Relaxed crystal structures

Cd2Si2AsP3 (C2), relaxed in r2SCANh:
{"group": "C2", "cell": {"a": 11.987, "b": 5.721, "c": 5.76, "beta": 118.17}, "sites": [["Cd", "4c", 0.1287, 0, 0.8709], ["Si", "4c", 0.1271, 0.4875, 0.382], ["As", "2a", 0, 0.7017, 0], ["P", "2b", 0, 0.2868, 0.5], ["P", "4c", 0.2496, 0.2395, 0.2969]]}

PtCd7Si8As4P12 (P1), relaxed in r2SCANh:
{"group": "P1", "cell": {"a": 8.138, "b": 11.792, "c": 8.126, "alpha": 70.06, "beta": 89.61, "gamma": 69.91}, "sites": [["Pt", "1a", 0.5608, 0.133, 0.5628], ["Cd", "1a", 0.1975, 0.3666, 0.6818], ["Cd", "1a", 0.8145, 0.6288, 0.3141], ["Cd", "1a", 0.4382, 0.8725, 0.4423], ["Cd", "1a", 0.0633, 0.1287, 0.0652], ["Cd", "1a", 0.6768, 0.3677, 0.193], ["Cd", "1a", 0.3137, 0.6283, 0.8151], ["Cd", "1a", 0.9281, 0.8751, 0.9226], ["Si", "1a", 0.0468, 0.132, 0.5628], ["Si", "1a", 0.6834, 0.3669, 0.6974], ["Si", "1a", 0.2985, 0.6338, 0.3124], ["Si", "1a", 0.9262, 0.8797, 0.4493], ["Si", "1a", 0.5551, 0.1213, 0.0683], ["Si", "1a", 0.1926, 0.3659, 0.2047], ["Si", "1a", 0.8059, 0.6197, 0.819], ["Si", "1a", 0.4345, 0.8778, 0.94], ["As", "1a", 0.3501, 0.0173, 0.6379], ["As", "1a", 0.597, 0.5031, 0.3996], ["As", "1a", 0.8528, -0.004, 0.1482], ["As", "1a", 0.1096, 0.492, 0.9027], ["P", "1a", 0.8663, 0.0213, 0.5968], ["P", "1a", 0.9722, 0.2526, 0.7308], ["P", "1a", 0.0137, 0.2537, 0.2769], ["P", "1a", 0.1446, 0.502, 0.3541], ["P", "1a", 0.2164, 0.7561, 0.4839], ["P", "1a", 0.2637, 0.757, 0.0207], ["P", "1a", 0.3937, -0.0033, 0.11], ["P", "1a", 0.4829, 0.2293, 0.2552], ["P", "1a", 0.5281, 0.2307, 0.7758], ["P", "1a", 0.6414, 0.4933, 0.8607], ["P", "1a", 0.7212, 0.7472, 0.9802], ["P", "1a", 0.7706, 0.7477, 0.5324]]}

Cd7Si8BiAs4P12 (P1), relaxed in r2SCANh:
{"group": "P1", "cell": {"a": 8.209, "b": 11.883, "c": 8.228, "alpha": 70.05, "beta": 89.23, "gamma": 70.6}, "sites": [["Bi", "1a", 0.6159, 0.1358, 0.5535], ["Cd", "1a", 0.1855, 0.3711, 0.684], ["Cd", "1a", 0.8167, 0.6285, 0.3162], ["Cd", "1a", 0.4352, 0.8758, 0.4431], ["Cd", "1a", 0.0677, 0.1297, 0.0627], ["Cd", "1a", 0.684, 0.3736, 0.1848], ["Cd", "1a", 0.3144, 0.6287, 0.8125], ["Cd", "1a", 0.9412, 0.8629, 0.9607], ["Si", "1a", 0.0578, 0.1281, 0.5652], ["Si", "1a", 0.6867, 0.3727, 0.6988], ["Si", "1a", 0.3096, 0.6255, 0.3145], ["Si", "1a", 0.942, 0.868, 0.4503], ["Si", "1a", 0.5484, 0.1257, 0.0692], ["Si", "1a", 0.1761, 0.3757, 0.192], ["Si", "1a", 0.8016, 0.6291, 0.8131], ["Si", "1a", 0.4372, 0.8747, 0.947], ["As", "1a", 0.3584, 0.0122, 0.6494], ["As", "1a", 0.6034, 0.4985, 0.4016], ["As", "1a", 0.8478, 0.004, 0.1574], ["As", "1a", 0.0956, 0.5024, 0.896], ["P", "1a", 0.9481, -0.0282, 0.6314], ["P", "1a", 0.9704, 0.2484, 0.7322], ["P", "1a", 0.0137, 0.2504, 0.2786], ["P", "1a", 0.1453, 0.5, 0.355], ["P", "1a", 0.2259, 0.7479, 0.4792], ["P", "1a", 0.2745, 0.7483, 0.0294], ["P", "1a", 0.3927, -0.0028, 0.1117], ["P", "1a", 0.4566, 0.261, 0.209], ["P", "1a", 0.5175, 0.2511, 0.7891], ["P", "1a", 0.6427, 0.5008, 0.8562], ["P", "1a", 0.7207, 0.7489, 0.983], ["P", "1a", 0.7673, 0.7518, 0.5289]]}

Cd7PbSi8As4P12 (P1), relaxed in r2SCANh:
{"group": "P1", "cell": {"a": 8.17, "b": 11.926, "c": 8.246, "alpha": 69.96, "beta": 89.41, "gamma": 70.91}, "sites": [["Pb", "1a", 0.5972, 0.1359, 0.5629], ["Cd", "1a", 0.1769, 0.375, 0.6827], ["Cd", "1a", 0.8151, 0.6276, 0.3168], ["Cd", "1a", 0.436, 0.8725, 0.438], ["Cd", "1a", 0.0655, 0.1284, 0.0625], ["Cd", "1a", 0.6834, 0.3713, 0.1814], ["Cd", "1a", 0.3134, 0.6294, 0.8109], ["Cd", "1a", 0.9401, 0.8658, 0.9551], ["Si", "1a", 0.0636, 0.124, 0.5654], ["Si", "1a", 0.6852, 0.3732, 0.7007], ["Si", "1a", 0.3099, 0.623, 0.3141], ["Si", "1a", 0.9436, 0.8681, 0.4481], ["Si", "1a", 0.5464, 0.1294, 0.0681], ["Si", "1a", 0.1748, 0.3761, 0.191], ["Si", "1a", 0.8, 0.6309, 0.8134], ["Si", "1a", 0.4369, 0.8729, 0.9493], ["As", "1a", 0.362, 0.0024, 0.6517], ["As", "1a", 0.6044, 0.4941, 0.402], ["As", "1a", 0.8458, 0.0032, 0.1548], ["As", "1a", 0.0932, 0.5038, 0.8962], ["P", "1a", 0.9484, -0.0299, 0.6274], ["P", "1a", 0.9696, 0.2461, 0.7314], ["P", "1a", 0.0148, 0.2479, 0.2789], ["P", "1a", 0.1432, 0.4993, 0.3538], ["P", "1a", 0.2264, 0.7451, 0.4773], ["P", "1a", 0.2732, 0.7465, 0.03], ["P", "1a", 0.3915, -0.0012, 0.1087], ["P", "1a", 0.4547, 0.2589, 0.2157], ["P", "1a", 0.5064, 0.2619, 0.7936], ["P", "1a", 0.6425, 0.5019, 0.8553], ["P", "1a", 0.7204, 0.7493, 0.9837], ["P", "1a", 0.768, 0.7514, 0.5283]]}

Cd7GeSi8As4P12 (P1), no spin, relaxed in r2SCANh:
{"group": "P1", "cell": {"a": 8.128, "b": 11.877, "c": 8.212, "alpha": 70.03, "beta": 89.56, "gamma": 70.34}, "sites": [["Ge", "1a", 0.5634, 0.1352, 0.5631], ["Cd", "1a", 0.1888, 0.3694, 0.6853], ["Cd", "1a", 0.8145, 0.6279, 0.3156], ["Cd", "1a", 0.4362, 0.8736, 0.4367], ["Cd", "1a", 0.0635, 0.1284, 0.0648], ["Cd", "1a", 0.6833, 0.3691, 0.1878], ["Cd", "1a", 0.3134, 0.6287, 0.8144], ["Cd", "1a", 0.9329, 0.8728, 0.9354], ["Si", "1a", 0.0518, 0.1283, 0.565], ["Si", "1a", 0.6844, 0.3714, 0.6983], ["Si", "1a", 0.3025, 0.6284, 0.3147], ["Si", "1a", 0.9336, 0.8729, 0.4481], ["Si", "1a", 0.5511, 0.1267, 0.0671], ["Si", "1a", 0.1845, 0.3721, 0.1981], ["Si", "1a", 0.8027, 0.6253, 0.8164], ["Si", "1a", 0.4364, 0.8732, 0.9479], ["As", "1a", 0.3539, 0.0042, 0.6496], ["As", "1a", 0.6002, 0.4984, 0.4007], ["As", "1a", 0.8494, -0.0011, 0.1514], ["As", "1a", 0.1016, 0.4974, 0.9003], ["P", "1a", 0.8915, 0.0011, 0.6061], ["P", "1a", 0.9715, 0.249, 0.7321], ["P", "1a", 0.0172, 0.2497, 0.2795], ["P", "1a", 0.1442, 0.4993, 0.3569], ["P", "1a", 0.2213, 0.7505, 0.4821], ["P", "1a", 0.2676, 0.7512, 0.0275], ["P", "1a", 0.3928, -0.0012, 0.1078], ["P", "1a", 0.4696, 0.246, 0.2325], ["P", "1a", 0.5209, 0.2459, 0.7846], ["P", "1a", 0.6425, 0.4973, 0.8587], ["P", "1a", 0.7222, 0.7476, 0.9827], ["P", "1a", 0.7682, 0.7488, 0.5307]]}

Cd7Si8As5P12 (P1), no spin, relaxed in r2SCANh:
{"group": "P1", "cell": {"a": 8.199, "b": 11.788, "c": 8.213, "alpha": 70.11, "beta": 89.27, "gamma": 69.8}, "sites": [["As", "1a", 0.6159, 0.1358, 0.5535], ["Cd", "1a", 0.2257, 0.3714, 0.6613], ["Cd", "1a", 0.8456, 0.6345, 0.2933], ["Cd", "1a", 0.4652, 0.8829, 0.4192], ["Cd", "1a", 0.0939, 0.1355, 0.0437], ["Cd", "1a", 0.7118, 0.3751, 0.168], ["Cd", "1a", 0.3427, 0.6341, 0.7938], ["Cd", "1a", 0.9644, 0.8746, 0.9211], ["Si", "1a", 0.0828, 0.1363, 0.5434], ["Si", "1a", 0.7161, 0.3771, 0.674], ["Si", "1a", 0.3317, 0.6368, 0.2945], ["Si", "1a", 0.9599, 0.8808, 0.4298], ["Si", "1a", 0.5815, 0.1297, 0.0474], ["Si", "1a", 0.2166, 0.3772, 0.1762], ["Si", "1a", 0.8336, 0.6292, 0.7943], ["Si", "1a", 0.4655, 0.8805, 0.9244], ["As", "1a", 0.382, 0.0182, 0.6271], ["As", "1a", 0.6291, 0.5075, 0.3784], ["As", "1a", 0.8796, 0.0058, 0.133], ["As", "1a", 0.1332, 0.5013, 0.8779], ["P", "1a", 0.9264, 0.0086, 0.593], ["P", "1a", 1.0021, 0.2566, 0.7112], ["P", "1a", 0.0459, 0.2583, 0.2582], ["P", "1a", 0.1756, 0.5066, 0.3348], ["P", "1a", 0.2489, 0.7606, 0.4627], ["P", "1a", 0.2988, 0.7579, 0.0066], ["P", "1a", 0.423, 0.0035, 0.0885], ["P", "1a", 0.5012, 0.2513, 0.2084], ["P", "1a", 0.5598, 0.244, 0.7606], ["P", "1a", 0.6717, 0.5024, 0.8375], ["P", "1a", 0.7513, 0.753, 0.9603], ["P", "1a", 0.7972, 0.7557, 0.5099]]}

VCd7Si8As4P12 (P1), relaxed in HSE06:
{"group": "P1", "cell": {"a": 8.137, "b": 11.891, "c": 8.178, "alpha": 70.02, "beta": 89.37, "gamma": 70.13}, "sites": [["V", "1a", 0.5559, 0.1499, 0.5549], ["Cd", "1a", 0.1939, 0.3683, 0.6843], ["Cd", "1a", 0.8143, 0.6287, 0.315], ["Cd", "1a", 0.4353, 0.8764, 0.4404], ["Cd", "1a", 0.0639, 0.13, 0.0645], ["Cd", "1a", 0.6814, 0.3678, 0.1893], ["Cd", "1a", 0.3132, 0.6312, 0.8139], ["Cd", "1a", 0.9303, 0.8767, 0.9264], ["Si", "1a", 0.0521, 0.1286, 0.5649], ["Si", "1a", 0.6856, 0.3727, 0.7006], ["Si", "1a", 0.301, 0.6311, 0.3136], ["Si", "1a", 0.9317, 0.8754, 0.4488], ["Si", "1a", 0.5539, 0.1237, 0.0679], ["Si", "1a", 0.185, 0.3729, 0.1961], ["Si", "1a", 0.8036, 0.6259, 0.8164], ["Si", "1a", 0.4357, 0.8753, 0.9443], ["As", "1a", 0.3577, 0.0118, 0.6466], ["As", "1a", 0.5993, 0.4995, 0.4015], ["As", "1a", 0.8522, -0.0018, 0.1498], ["As", "1a", 0.1038, 0.4983, 0.8975], ["P", "1a", 0.8765, 0.011, 0.5985], ["P", "1a", 0.9728, 0.2512, 0.7309], ["P", "1a", 0.0163, 0.2521, 0.2789], ["P", "1a", 0.1448, 0.5007, 0.3548], ["P", "1a", 0.2201, 0.7534, 0.4817], ["P", "1a", 0.2657, 0.7546, 0.0257], ["P", "1a", 0.3935, -0.0018, 0.1087], ["P", "1a", 0.4702, 0.2416, 0.2371], ["P", "1a", 0.528, 0.2426, 0.7835], ["P", "1a", 0.6423, 0.4989, 0.8606], ["P", "1a", 0.7225, 0.7487, 0.9821], ["P", "1a", 0.7685, 0.7494, 0.5303]]}

CrCd7Si8As4P12 (P1), relaxed in r2SCANh:
{"group": "P1", "cell": {"a": 8.178, "b": 11.82, "c": 8.143, "alpha": 70.01, "beta": 89.5, "gamma": 69.92}, "sites": [["Cr", "1a", 0.561, 0.134, 0.5618], ["Cd", "1a", 0.1951, 0.3669, 0.6841], ["Cd", "1a", 0.8141, 0.6287, 0.3143], ["Cd", "1a", 0.436, 0.8749, 0.4421], ["Cd", "1a", 0.0638, 0.1287, 0.0647], ["Cd", "1a", 0.6798, 0.367, 0.1911], ["Cd", "1a", 0.3136, 0.6289, 0.8146], ["Cd", "1a", 0.93, 0.8753, 0.9257], ["Si", "1a", 0.0503, 0.1293, 0.5642], ["Si", "1a", 0.6847, 0.37, 0.6988], ["Si", "1a", 0.3008, 0.6304, 0.3137], ["Si", "1a", 0.9319, 0.875, 0.4483], ["Si", "1a", 0.5543, 0.1227, 0.0677], ["Si", "1a", 0.1871, 0.37, 0.1992], ["Si", "1a", 0.8043, 0.6229, 0.8174], ["Si", "1a", 0.4343, 0.8748, 0.9445], ["As", "1a", 0.3508, 0.0127, 0.6464], ["As", "1a", 0.5985, 0.5009, 0.4001], ["As", "1a", 0.8518, -0.0025, 0.1488], ["As", "1a", 0.1045, 0.4962, 0.8995], ["P", "1a", 0.879, 0.0122, 0.5971], ["P", "1a", 0.9722, 0.2515, 0.7309], ["P", "1a", 0.0152, 0.2523, 0.2778], ["P", "1a", 0.1441, 0.5011, 0.3549], ["P", "1a", 0.22, 0.7532, 0.4823], ["P", "1a", 0.2647, 0.7542, 0.0245], ["P", "1a", 0.3936, -0.0024, 0.1096], ["P", "1a", 0.4735, 0.238, 0.2428], ["P", "1a", 0.5275, 0.2387, 0.7795], ["P", "1a", 0.6421, 0.4967, 0.8599], ["P", "1a", 0.7211, 0.7485, 0.9808], ["P", "1a", 0.769, 0.749, 0.5308]]}

Cd7Si8SbAs4P12 (P1), relaxed in r2SCANh:
{"group": "P1", "cell": {"a": 8.185, "b": 11.865, "c": 8.201, "alpha": 70.3, "beta": 88.78, "gamma": 70.55}, "sites": [["Sb", "1a", 0.622, 0.137, 0.5543], ["Cd", "1a", 0.1918, 0.3683, 0.6817], ["Cd", "1a", 0.8151, 0.6287, 0.3155], ["Cd", "1a", 0.4329, 0.8776, 0.4428], ["Cd", "1a", 0.0646, 0.1305, 0.062], ["Cd", "1a", 0.6791, 0.3713, 0.1873], ["Cd", "1a", 0.3117, 0.6276, 0.813], ["Cd", "1a", 0.9402, 0.8615, 0.9657], ["Si", "1a", 0.0593, 0.1285, 0.5655], ["Si", "1a", 0.6867, 0.3722, 0.6973], ["Si", "1a", 0.3067, 0.6271, 0.315], ["Si", "1a", 0.9374, 0.8697, 0.4534], ["Si", "1a", 0.5453, 0.1248, 0.0696], ["Si", "1a", 0.1728, 0.3763, 0.189], ["Si", "1a", 0.7989, 0.628, 0.8119], ["Si", "1a", 0.436, 0.8752, 0.9447], ["As", "1a", 0.3621, 0.0155, 0.6474], ["As", "1a", 0.6007, 0.4996, 0.4014], ["As", "1a", 0.8446, 0.0045, 0.1607], ["As", "1a", 0.093, 0.5012, 0.8936], ["P", "1a", 0.9392, -0.0236, 0.6359], ["P", "1a", 0.9711, 0.2496, 0.7321], ["P", "1a", 0.0097, 0.2512, 0.2789], ["P", "1a", 0.1432, 0.5006, 0.3541], ["P", "1a", 0.2223, 0.7503, 0.4813], ["P", "1a", 0.273, 0.7483, 0.0292], ["P", "1a", 0.3895, -0.0034, 0.1117], ["P", "1a", 0.4513, 0.2602, 0.2085], ["P", "1a", 0.5247, 0.243, 0.7857], ["P", "1a", 0.6395, 0.4991, 0.8579], ["P", "1a", 0.7192, 0.7482, 0.9828], ["P", "1a", 0.7638, 0.7523, 0.5289]]}

PdCd7Si8As4P12 (P1), relaxed in r2SCANh:
{"group": "P1", "cell": {"a": 8.139, "b": 11.79, "c": 8.137, "alpha": 69.99, "beta": 89.56, "gamma": 69.94}, "sites": [["Pd", "1a", 0.5584, 0.1376, 0.5598], ["Cd", "1a", 0.197, 0.3665, 0.6812], ["Cd", "1a", 0.8145, 0.6289, 0.3139], ["Cd", "1a", 0.4379, 0.873, 0.4423], ["Cd", "1a", 0.0634, 0.1287, 0.0647], ["Cd", "1a", 0.6776, 0.3671, 0.1934], ["Cd", "1a", 0.3137, 0.6285, 0.8147], ["Cd", "1a", 0.9284, 0.8752, 0.9226], ["Si", "1a", 0.048, 0.1308, 0.5631], ["Si", "1a", 0.6838, 0.3672, 0.698], ["Si", "1a", 0.2988, 0.6334, 0.312], ["Si", "1a", 0.9275, 0.8792, 0.4494], ["Si", "1a", 0.5551, 0.1214, 0.0681], ["Si", "1a", 0.1912, 0.3667, 0.2027], ["Si", "1a", 0.8052, 0.6205, 0.8182], ["Si", "1a", 0.4345, 0.8778, 0.9398], ["As", "1a", 0.3511, 0.0171, 0.6385], ["As", "1a", 0.5974, 0.5025, 0.3998], ["As", "1a", 0.8528, -0.0041, 0.1483], ["As", "1a", 0.1083, 0.4928, 0.9011], ["P", "1a", 0.8688, 0.0194, 0.5968], ["P", "1a", 0.9723, 0.2521, 0.7304], ["P", "1a", 0.014, 0.2531, 0.277], ["P", "1a", 0.1446, 0.5018, 0.3535], ["P", "1a", 0.2172, 0.7555, 0.4833], ["P", "1a", 0.264, 0.7567, 0.0207], ["P", "1a", 0.3938, -0.0034, 0.1098], ["P", "1a", 0.4801, 0.2315, 0.2507], ["P", "1a", 0.5274, 0.2327, 0.7775], ["P", "1a", 0.6415, 0.4935, 0.8609], ["P", "1a", 0.7211, 0.7474, 0.98], ["P", "1a", 0.7704, 0.748, 0.5317]]}

HgCd7Si8As4P12 (P1), relaxed in r2SCANh:
{"group": "P1", "cell": {"a": 8.115, "b": 11.992, "c": 8.113, "alpha": 70.46, "beta": 89.62, "gamma": 70.45}, "sites": [["Hg", "1a", 0.5658, 0.1285, 0.5649], ["Cd", "1a", 0.1844, 0.3715, 0.6854], ["Cd", "1a", 0.8144, 0.6287, 0.3146], ["Cd", "1a", 0.436, 0.8707, 0.4349], ["Cd", "1a", 0.0644, 0.1287, 0.0648], ["Cd", "1a", 0.6858, 0.3716, 0.1858], ["Cd", "1a", 0.3143, 0.6286, 0.8147], ["Cd", "1a", 0.9355, 0.8707, 0.9369], ["Si", "1a", 0.0522, 0.1275, 0.5653], ["Si", "1a", 0.6841, 0.3728, 0.697], ["Si", "1a", 0.3024, 0.6272, 0.3155], ["Si", "1a", 0.934, 0.8731, 0.4478], ["Si", "1a", 0.5528, 0.1268, 0.0655], ["Si", "1a", 0.1852, 0.3727, 0.1982], ["Si", "1a", 0.8026, 0.6269, 0.8156], ["Si", "1a", 0.4348, 0.873, 0.947], ["As", "1a", 0.3506, -0.0005, 0.6482], ["As", "1a", 0.6005, 0.5004, 0.3992], ["As", "1a", 0.8507, 0.0001, 0.1497], ["As", "1a", 0.1009, 0.4997, 0.8998], ["P", "1a", 0.8933, -0.0003, 0.6083], ["P", "1a", 0.9707, 0.2496, 0.7321], ["P", "1a", 0.0184, 0.2503, 0.2788], ["P", "1a", 0.1432, 0.5001, 0.357], ["P", "1a", 0.2208, 0.7498, 0.482], ["P", "1a", 0.2684, 0.7504, 0.0288], ["P", "1a", 0.3932, 0.0001, 0.1064], ["P", "1a", 0.4723, 0.2497, 0.2324], ["P", "1a", 0.5168, 0.2505, 0.7783], ["P", "1a", 0.6432, 0.4998, 0.8567], ["P", "1a", 0.7213, 0.7495, 0.9819], ["P", "1a", 0.7683, 0.7501, 0.529]]}

Cd7SnSi8As4P12 (P1), relaxed in r2SCANh:
{"group": "P1", "cell": {"a": 8.108, "b": 11.915, "c": 8.241, "alpha": 69.99, "beta": 89.25, "gamma": 71.26}, "sites": [["Sn", "1a", 0.603, 0.1447, 0.5606], ["Cd", "1a", 0.1793, 0.3753, 0.6824], ["Cd", "1a", 0.8161, 0.6282, 0.3176], ["Cd", "1a", 0.4375, 0.875, 0.4391], ["Cd", "1a", 0.0649, 0.1295, 0.0622], ["Cd", "1a", 0.6804, 0.3699, 0.185], ["Cd", "1a", 0.3133, 0.6305, 0.8108], ["Cd", "1a", 0.9411, 0.8663, 0.9578], ["Si", "1a", 0.0668, 0.1257, 0.5655], ["Si", "1a", 0.6844, 0.3729, 0.7011], ["Si", "1a", 0.3104, 0.6255, 0.3136], ["Si", "1a", 0.9433, 0.8692, 0.4512], ["Si", "1a", 0.5452, 0.1287, 0.0717], ["Si", "1a", 0.1736, 0.3768, 0.1906], ["Si", "1a", 0.7999, 0.63, 0.8144], ["Si", "1a", 0.4397, 0.875, 0.9472], ["As", "1a", 0.3717, 0.0089, 0.6483], ["As", "1a", 0.6041, 0.4947, 0.4029], ["As", "1a", 0.8452, 0.003, 0.158], ["As", "1a", 0.0936, 0.5035, 0.8961], ["P", "1a", 0.9446, -0.0269, 0.6298], ["P", "1a", 0.9697, 0.2467, 0.7318], ["P", "1a", 0.0127, 0.2485, 0.2793], ["P", "1a", 0.1439, 0.5001, 0.3536], ["P", "1a", 0.2268, 0.7472, 0.4784], ["P", "1a", 0.2741, 0.7483, 0.0285], ["P", "1a", 0.3905, -0.0019, 0.11], ["P", "1a", 0.4525, 0.2549, 0.2231], ["P", "1a", 0.5083, 0.2561, 0.7952], ["P", "1a", 0.6414, 0.4999, 0.8583], ["P", "1a", 0.722, 0.7485, 0.9849], ["P", "1a", 0.768, 0.7509, 0.53]]}

Cd7SnSi8P16 (I-4), no spin, relaxed in r2SCANh:
{"group": "I-4", "cell": {"a": 8.147, "c": 20.598}, "sites": [["Sn", "2a", 0, 0, 0], ["Cd", "2b", 0, 0, 0.5], ["Cd", "2c", 0, 0.5, 0.25], ["Cd", "2d", 0, 0.5, 0.75], ["Cd", "8g", 0.2498, 0.2521, 0.1253], ["Si", "4e", 0, 0, 0.2495], ["Si", "4f", 0, 0.5, 0.0003], ["Si", "8g", 0.2511, 0.7481, 0.1254], ["P", "8g", 0.2831, 0.9759, 0.0646], ["P", "8g", 0.2733, 0.9762, 0.5622], ["P", "8g", 0.2735, 0.4763, 0.3129], ["P", "8g", 0.2741, 0.477, 0.8122]]}
